Relaxed crystal structures

NpCuPO (P4/nmm), relaxed in r2SCAN:
{"group": "P4/nmm", "origin": 2, "cell": {"a": 3.797, "c": 8.231}, "sites": [["Np", "2c", 0.25, 0.25, 0.3397], ["Cu", "2a", 0.75, 0.25, 0], ["P", "2c", 0.25, 0.25, 0.8283], ["O", "2b", 0.75, 0.25, 0.5]]}
